Relaxed structures from a DFT study of Hf(OMe)4 adsorbed on hydroxylated anatase TiO2(001), with 4.7 terminal OH per nm²

They can include metastable forms and reference structures, such as a clean host or a free molecule. Learned potentials proposed many of the starting structures, and made any amorphous part.

A slab (C4H24HfO82Ti36), relaxed in r2SCAN+rVV10 with the first 63 atoms held:
147
Lattice="11.3252 0 0 0 11.3252 0 0 0 36" pbc="T T F"
H 8.209 0.358 5
H 1.219 0.565 5.51
H 5.074 3.08 5.616
O 7.602 0.597 5.709
H 11.316 2.146 5.725
O 0.296 0.587 5.818
O 3.492 0.589 5.821
H 3.692 1.567 5.768
H 7.426 2.144 5.76
O 11.254 3.138 5.788
O 4.137 3.077 5.883
O 7.269 3.125 5.881
O 0.017 5.879 6.621
O 3.733 5.895 6.627
O 7.56 5.909 6.598
O 11.28 9.149 6.622
O 3.805 9.166 6.598
O 7.571 9.197 6.658
Ti 11.31 4.165 7.205
Ti 3.755 10.856 7.22
Ti 7.536 10.867 7.233
Ti 3.772 4.221 7.28
Ti 7.527 4.213 7.252
Ti 11.322 10.812 7.269
Ti -0.001 7.499 7.414
Ti 3.772 7.538 7.405
Ti 7.549 7.511 7.417
O 9.453 11.131 7.65
O 5.666 11.151 7.643
O 1.909 3.917 7.657
O 9.411 4.004 7.693
O 5.644 4.198 7.778
O 5.663 7.532 7.775
O 9.434 7.519 7.785
O 1.884 7.566 7.78
O 1.871 10.9 7.752
O 3.765 3.738 9.233
O 7.541 3.722 9.218
O 11.323 3.737 9.187
O 7.551 11.246 9.197
O 11.315 11.25 9.237
O 3.781 11.277 9.204
O 3.774 7.502 9.328
O 7.546 7.479 9.333
O 11.324 7.494 9.337
Ti 1.874 3.714 9.639
Ti 9.431 3.734 9.633
Ti 5.655 11.305 9.639
Ti 9.438 11.298 9.65
Ti 5.659 3.75 9.663
Ti 1.887 7.501 9.727
Ti 5.658 7.518 9.728
Ti 9.437 7.51 9.728
Ti 1.89 11.271 9.658
O 1.877 1.839 10.058
O 5.665 1.846 10.059
O 9.434 1.844 10.06
O 1.883 5.615 10.093
O 5.657 5.631 10.125
O 9.435 5.617 10.103
O 1.894 9.389 10.119
O 5.66 9.404 10.093
O 9.427 9.398 10.096
O 5.665 3.72 11.637
O 5.666 11.3 11.634
O 1.83 3.724 11.668
O 9.516 3.731 11.658
O 1.869 7.509 11.684
O 5.674 7.516 11.713
O 9.441 7.511 11.675
O 1.882 11.287 11.663
O 9.395 11.282 11.653
Ti 1.896 9.411 12.049
Ti 9.358 9.409 12.046
Ti 1.898 1.859 12.104
Ti 5.615 1.853 12.066
Ti 9.442 1.878 12.062
Ti 1.899 5.612 12.098
Ti 5.685 5.582 12.078
Ti 9.48 5.614 12.093
Ti 5.644 9.416 12.064
O 3.754 9.435 12.428
O 11.309 1.713 12.51
O 3.754 1.875 12.478
O 7.566 1.863 12.452
O 3.791 5.616 12.459
O 7.591 5.569 12.479
O 7.523 9.378 12.478
O 11.284 9.403 12.468
O 0.024 5.639 12.558
O 5.681 1.873 14.012
O 5.695 5.355 14.006
O 1.871 9.339 14.042
O 5.644 9.553 14.029
O 1.829 1.873 14.111
O 9.444 1.958 14.082
O 1.941 5.859 14.063
O 9.449 5.881 14.054
O 9.367 9.209 14.063
Ti 11.271 9.357 14.34
Ti 7.601 1.592 14.403
Ti 3.847 5.766 14.431
Ti 7.575 5.823 14.449
Ti 3.705 9.542 14.396
Ti 0.013 1.454 14.474
Ti 0.034 6.048 14.53
Ti 7.516 9.425 14.485
Ti 3.851 1.781 14.588
O 4.113 7.57 14.621
O 7.713 11.214 14.75
O 3.658 11.317 14.706
H 2.464 3.814 14.885
O 3.431 3.821 14.854
O 7.103 7.501 14.994
O 11.237 11.082 15.009
O 0.027 7.74 15.174
O 7.632 4.873 15.936
O 0.093 4.957 15.906
H 0.03 3.964 16.024
O 7.314 2.358 16.098
O 11.252 2.413 16.088
H 7.527 3.888 16.107
Hf 5.471 7.826 16.31
O 4.365 1.883 16.395
H 6.394 2.191 16.382
O 4.477 5.955 16.393
O 4.008 9.268 16.408
O 6.956 9.399 16.423
H 10.446 2.275 16.599
H 4.207 2.77 16.735
H 6.042 11.215 16.859
H 5.396 4.296 17.213
C 6.797 10.535 17.262
H 3.767 11.149 17.257
H 7.743 11.071 17.344
C 4.564 4.978 17.412
H 3.618 4.431 17.472
H 2.426 10.002 17.497
C 3.512 10.108 17.455
O 5.772 7.589 18.195
H 6.48 10.2 18.253
H 4.744 5.473 18.367
H 3.941 9.782 18.404
H 7.585 8.083 19.048
C 6.636 7.595 19.296
H 6.853 6.57 19.614
H 6.175 8.125 20.135

A slab (C4H24HfO82Ti36), relaxed in r2SCAN+rVV10 with the first 63 atoms held:
147
Lattice="11.3252 0 0 0 11.3252 0 0 0 36" pbc="T T F"
H 8.209 0.358 5
H 1.219 0.565 5.51
H 5.074 3.08 5.616
O 7.602 0.597 5.709
H 11.316 2.146 5.725
O 0.296 0.587 5.818
O 3.492 0.589 5.821
H 3.692 1.567 5.768
H 7.426 2.144 5.76
O 11.254 3.138 5.788
O 4.137 3.077 5.883
O 7.269 3.125 5.881
O 0.017 5.879 6.621
O 3.733 5.895 6.627
O 7.56 5.909 6.598
O 11.28 9.149 6.622
O 3.805 9.166 6.598
O 7.571 9.197 6.658
Ti 11.31 4.165 7.205
Ti 3.755 10.856 7.22
Ti 7.536 10.867 7.233
Ti 3.772 4.221 7.28
Ti 7.527 4.213 7.252
Ti 11.322 10.812 7.269
Ti -0.001 7.499 7.414
Ti 3.772 7.538 7.405
Ti 7.549 7.511 7.417
O 9.453 11.131 7.65
O 5.666 11.151 7.643
O 1.909 3.917 7.657
O 9.411 4.004 7.693
O 5.644 4.198 7.778
O 5.663 7.532 7.775
O 9.434 7.519 7.785
O 1.884 7.566 7.78
O 1.871 10.9 7.752
O 3.765 3.738 9.233
O 7.541 3.722 9.218
O 11.323 3.737 9.187
O 7.551 11.246 9.197
O 11.315 11.25 9.237
O 3.781 11.277 9.204
O 3.774 7.502 9.328
O 7.546 7.479 9.333
O 11.324 7.494 9.337
Ti 1.874 3.714 9.639
Ti 9.431 3.734 9.633
Ti 5.655 11.305 9.639
Ti 9.438 11.298 9.65
Ti 5.659 3.75 9.663
Ti 1.887 7.501 9.727
Ti 5.658 7.518 9.728
Ti 9.437 7.51 9.728
Ti 1.89 11.271 9.658
O 1.877 1.839 10.058
O 5.665 1.846 10.059
O 9.434 1.844 10.06
O 1.883 5.615 10.093
O 5.657 5.631 10.125
O 9.435 5.617 10.103
O 1.894 9.389 10.119
O 5.66 9.404 10.093
O 9.427 9.398 10.096
O 1.888 3.71 11.635
O 5.655 11.288 11.634
O 5.692 3.734 11.675
O 9.345 3.73 11.657
O 1.858 7.502 11.706
O 5.681 7.524 11.69
O 9.41 7.512 11.675
O 1.861 11.297 11.658
O 9.482 11.283 11.653
Ti 5.639 9.418 12.04
Ti 9.502 9.408 12.047
Ti 1.928 1.848 12.099
Ti 5.635 1.855 12.073
Ti 9.415 1.874 12.066
Ti 1.843 5.581 12.066
Ti 5.643 5.609 12.097
Ti 9.38 5.61 12.088
Ti 1.887 9.408 12.071
O 11.26 5.571 12.447
O 3.783 9.43 12.424
O 7.555 1.71 12.466
O 3.782 1.841 12.474
O 11.31 1.878 12.492
O 3.765 5.648 12.461
O 0.01 9.374 12.484
O 7.577 9.418 12.462
O 7.504 5.642 12.581
O 5.72 1.855 14.035
O 1.811 5.465 13.966
O 9.421 5.867 14.049
O 5.662 9.35 14.031
O 1.885 9.553 14.028
O 1.867 1.876 14.119
O 9.392 1.94 14.066
O 5.601 5.744 14.137
O 9.491 9.212 14.065
Ti 7.592 9.349 14.331
Ti 7.59 1.443 14.447
Ti 0.007 1.598 14.426
Ti 3.759 5.775 14.425
Ti 11.296 5.866 14.434
Ti 3.827 9.507 14.394
Ti 0.024 9.443 14.494
Ti 3.888 1.742 14.604
Ti 7.532 6.016 14.561
O 3.416 7.573 14.612
H 2.631 3.771 14.672
O 3.6 3.801 14.726
O 3.816 11.281 14.737
O 11.127 11.23 14.777
O 0.406 7.539 15.006
O 7.608 11.071 14.996
O 7.495 7.719 15.155
O 0.005 4.955 15.947
O 7.583 4.963 15.97
O 7.446 2.378 16.062
O 11.166 2.435 16.113
H 7.571 3.969 16.051
H 11.298 3.966 16.119
Hf 2.059 7.8 16.312
O 4.248 1.912 16.428
O 3.098 5.95 16.386
O 3.539 9.223 16.418
O 0.617 9.423 16.427
H 6.584 2.206 16.477
H 10.3 2.319 16.524
H 4.154 2.829 16.71
H 1.519 11.258 16.814
H 2.385 4.122 17.066
C 0.8 10.563 17.255
H 3.858 11.099 17.253
C 3.03 4.945 17.383
H 11.175 11.082 17.385
H 5.13 9.89 17.534
C 4.051 10.048 17.467
H 4.04 4.575 17.591
O 1.724 7.545 18.187
H 1.17 10.237 18.23
H 2.626 5.377 18.299
H 3.59 9.755 18.412
H 11.253 8.151 19.003
C 0.828 7.583 19.262
H 0.524 6.568 19.537
H 1.301 8.048 20.133

A slab (C4H24HfO82Ti36), relaxed in r2SCAN+rVV10 with the first 63 atoms held:
147
Lattice="11.3252 0 0 0 11.3252 0 0 0 36" pbc="T T F"
H 8.209 0.358 5
H 1.219 0.565 5.51
H 5.074 3.08 5.616
O 7.602 0.597 5.709
H 11.316 2.146 5.725
O 0.296 0.587 5.818
O 3.492 0.589 5.821
H 3.692 1.567 5.768
H 7.426 2.144 5.76
O 11.254 3.138 5.788
O 4.137 3.077 5.883
O 7.269 3.125 5.881
O 0.017 5.879 6.621
O 3.733 5.895 6.627
O 7.56 5.909 6.598
O 11.28 9.149 6.622
O 3.805 9.166 6.598
O 7.571 9.197 6.658
Ti 11.31 4.165 7.205
Ti 3.755 10.856 7.22
Ti 7.536 10.867 7.233
Ti 3.772 4.221 7.28
Ti 7.527 4.213 7.252
Ti 11.322 10.812 7.269
Ti -0.001 7.499 7.414
Ti 3.772 7.538 7.405
Ti 7.549 7.511 7.417
O 9.453 11.131 7.65
O 5.666 11.151 7.643
O 1.909 3.917 7.657
O 9.411 4.004 7.693
O 5.644 4.198 7.778
O 5.663 7.532 7.775
O 9.434 7.519 7.785
O 1.884 7.566 7.78
O 1.871 10.9 7.752
O 3.765 3.738 9.233
O 7.541 3.722 9.218
O 11.323 3.737 9.187
O 7.551 11.246 9.197
O 11.315 11.25 9.237
O 3.781 11.277 9.204
O 3.774 7.502 9.328
O 7.546 7.479 9.333
O 11.324 7.494 9.337
Ti 1.874 3.714 9.639
Ti 9.431 3.734 9.633
Ti 5.655 11.305 9.639
Ti 9.438 11.298 9.65
Ti 5.659 3.75 9.663
Ti 1.887 7.501 9.727
Ti 5.658 7.518 9.728
Ti 9.437 7.51 9.728
Ti 1.89 11.271 9.658
O 1.877 1.839 10.058
O 5.665 1.846 10.059
O 9.434 1.844 10.06
O 1.883 5.615 10.093
O 5.657 5.631 10.125
O 9.435 5.617 10.103
O 1.894 9.389 10.119
O 5.66 9.404 10.093
O 9.427 9.398 10.096
O 9.445 3.72 11.621
O 5.707 11.284 11.647
O 9.411 11.295 11.646
O 1.897 3.731 11.668
O 5.588 3.74 11.679
O 1.914 7.502 11.69
O 5.647 7.531 11.668
O 9.419 7.5 11.705
O 1.889 11.281 11.661
Ti 1.882 9.408 12.048
Ti 5.743 9.417 12.048
Ti 1.852 1.845 12.115
Ti 5.628 1.862 12.08
Ti 9.47 1.863 12.077
Ti 1.869 5.595 12.093
Ti 5.62 5.623 12.077
Ti 9.411 5.573 12.062
Ti 9.451 9.413 12.061
O 0.018 9.415 12.413
O 3.765 1.753 12.497
O 11.307 1.846 12.464
O 7.543 1.874 12.473
O 7.506 5.579 12.455
O 11.311 5.645 12.487
O 3.739 5.652 12.544
O 3.821 9.438 12.472
O 7.575 9.367 12.491
O 5.644 1.838 14.029
O 9.377 5.326 13.991
O 5.648 5.998 14.01
O 1.903 9.331 14.03
O 9.462 9.483 14.028
O 1.903 1.83 14.069
O 9.408 1.96 14.101
O 1.872 5.771 14.144
O 5.734 9.234 14.078
Ti 3.83 9.395 14.342
Ti 7.535 1.579 14.411
Ti 11.221 5.729 14.443
Ti 7.512 5.843 14.42
Ti 0.071 9.534 14.379
Ti 3.763 1.457 14.505
Ti 3.734 6.091 14.487
Ti 7.593 9.405 14.498
Ti 11.283 1.789 14.612
O 11.013 7.535 14.677
O 0.059 11.288 14.656
O 0.298 3.81 14.821
O 7.459 11.2 14.77
H 1.239 3.794 15.047
O 7.994 7.484 15.016
O 3.814 11.064 15.067
O 3.735 7.744 15.154
O 7.263 4.887 15.899
O 4.077 4.967 15.92
O 3.829 2.389 16.026
O 7.316 2.381 16.111
H 3.846 3.38 16.073
H 7.337 3.893 16.068
H 5.02 5.003 16.16
Hf 9.676 7.81 16.326
O 10.474 5.857 16.353
O 11.162 9.254 16.404
O 8.179 9.367 16.439
O 11.198 1.84 16.451
H 6.436 2.207 16.475
H 9.643 3.968 16.562
H 11.157 0.985 16.888
H 8.968 11.229 16.933
H 1.133 10.712 17.06
C 10.125 4.734 17.166
C 8.266 10.48 17.314
H 7.288 10.954 17.41
C 0.42 9.99 17.466
H 11.03 4.304 17.595
H 9.442 5.057 17.953
H 0.959 9.307 18.128
H 10.98 10.507 18.053
O 9.561 7.672 18.242
H 8.593 10.126 18.295
H 11.057 6.648 19.241
C 10.168 7.258 19.434
H 9.466 6.667 20.029
H 10.467 8.129 20.027

A slab (C4H24HfO82Ti36), relaxed in r2SCAN+rVV10 with the first 63 atoms held:
147
Lattice="11.3252 0 0 0 11.3252 0 0 0 36" pbc="T T F"
H 8.209 0.358 5
H 1.219 0.565 5.51
H 5.074 3.08 5.616
O 7.602 0.597 5.709
H 11.316 2.146 5.725
O 0.296 0.587 5.818
O 3.492 0.589 5.821
H 3.692 1.567 5.768
H 7.426 2.144 5.76
O 11.254 3.138 5.788
O 4.137 3.077 5.883
O 7.269 3.125 5.881
O 0.017 5.879 6.621
O 3.733 5.895 6.627
O 7.56 5.909 6.598
O 11.28 9.149 6.622
O 3.805 9.166 6.598
O 7.571 9.197 6.658
Ti 11.31 4.165 7.205
Ti 3.755 10.856 7.22
Ti 7.536 10.867 7.233
Ti 3.772 4.221 7.28
Ti 7.527 4.213 7.252
Ti 11.322 10.812 7.269
Ti -0.001 7.499 7.414
Ti 3.772 7.538 7.405
Ti 7.549 7.511 7.417
O 9.453 11.131 7.65
O 5.666 11.151 7.643
O 1.909 3.917 7.657
O 9.411 4.004 7.693
O 5.644 4.198 7.778
O 5.663 7.532 7.775
O 9.434 7.519 7.785
O 1.884 7.566 7.78
O 1.871 10.9 7.752
O 3.765 3.738 9.233
O 7.541 3.722 9.218
O 11.323 3.737 9.187
O 7.551 11.246 9.197
O 11.315 11.25 9.237
O 3.781 11.277 9.204
O 3.774 7.502 9.328
O 7.546 7.479 9.333
O 11.324 7.494 9.337
Ti 1.874 3.714 9.639
Ti 9.431 3.734 9.633
Ti 5.655 11.305 9.639
Ti 9.438 11.298 9.65
Ti 5.659 3.75 9.663
Ti 1.887 7.501 9.727
Ti 5.658 7.518 9.728
Ti 9.437 7.51 9.728
Ti 1.89 11.271 9.658
O 1.877 1.839 10.058
O 5.665 1.846 10.059
O 9.434 1.844 10.06
O 1.883 5.615 10.093
O 5.657 5.631 10.125
O 9.435 5.617 10.103
O 1.894 9.389 10.119
O 5.66 9.404 10.093
O 9.427 9.398 10.096
O 1.894 11.291 11.641
O 5.643 11.281 11.588
O 9.438 11.302 11.639
O 1.888 3.73 11.671
O 5.659 3.733 11.69
O 9.424 3.737 11.684
O 1.876 7.501 11.698
O 5.664 7.516 11.703
O 9.426 7.52 11.674
Ti 1.875 9.408 12.044
Ti 5.653 9.409 12.031
Ti 9.438 9.422 12.032
Ti 1.885 1.842 12.104
Ti 5.653 1.821 12.063
Ti 9.454 1.868 12.108
Ti 1.875 5.587 12.118
Ti 5.656 5.583 12.124
Ti 9.429 5.612 12.104
O 3.769 9.441 12.434
O 7.543 9.464 12.431
O 11.317 9.459 12.436
O 7.544 1.847 12.502
O 0 1.872 12.532
O 3.783 1.881 12.516
O 11.319 5.632 12.541
O 7.527 5.639 12.571
O 3.775 5.661 12.568
O 5.667 1.271 13.919
O 1.926 1.509 14.024
O 9.429 5.961 14.018
O 9.428 9.31 13.978
O 1.882 9.387 13.989
O 5.655 9.4 13.983
O 9.399 1.632 14.073
O 1.868 5.736 14.103
O 5.655 5.663 14.164
Ti 7.544 9.387 14.343
Ti 7.53 1.358 14.43
Ti 3.766 9.387 14.351
Ti 11.316 9.406 14.369
Ti 3.8 1.34 14.467
Ti 0.023 1.403 14.53
Ti 3.776 6.008 14.535
Ti 7.557 6.031 14.539
Ti 11.307 6.058 14.517
O 0.068 7.721 15.116
O 3.764 7.689 15.086
O 7.461 7.709 15.093
O 7.602 11.017 15.142
O 3.756 10.986 15.177
O 11.281 10.997 15.188
O 7.056 2.583 15.725
O 0.103 2.524 15.805
O 4.135 2.487 15.783
H 6.09 2.599 15.895
H 3.892 3.449 15.947
H 11.3 3.97 15.879
H 7.618 4.013 15.975
O 7.914 4.976 16.024
O 11.041 4.969 15.98
O 3.635 4.965 16.072
H 2.869 5.094 16.648
H 9.202 9.041 16.642
H 10.243 2.657 16.811
O 9.458 7.127 17.341
O 9.475 3.003 17.352
C 9.589 8.495 17.513
H 10.639 8.781 17.645
H 8.893 1.057 17.749
Hf 9.494 5.231 17.675
C 9.024 2.005 18.274
H 1.488 4.134 18.308
H 6.095 4.936 18.294
H 1.519 5.922 18.344
H 9.027 8.835 18.39
H 8.07 2.338 18.674
C 1.106 5.024 18.831
O 11.041 5.046 18.833
O 8.058 4.953 18.931
H 9.741 1.89 19.09
C 6.693 4.981 19.214
H 6.428 5.9 19.747
H 6.414 4.132 19.848
H 1.494 4.998 19.855
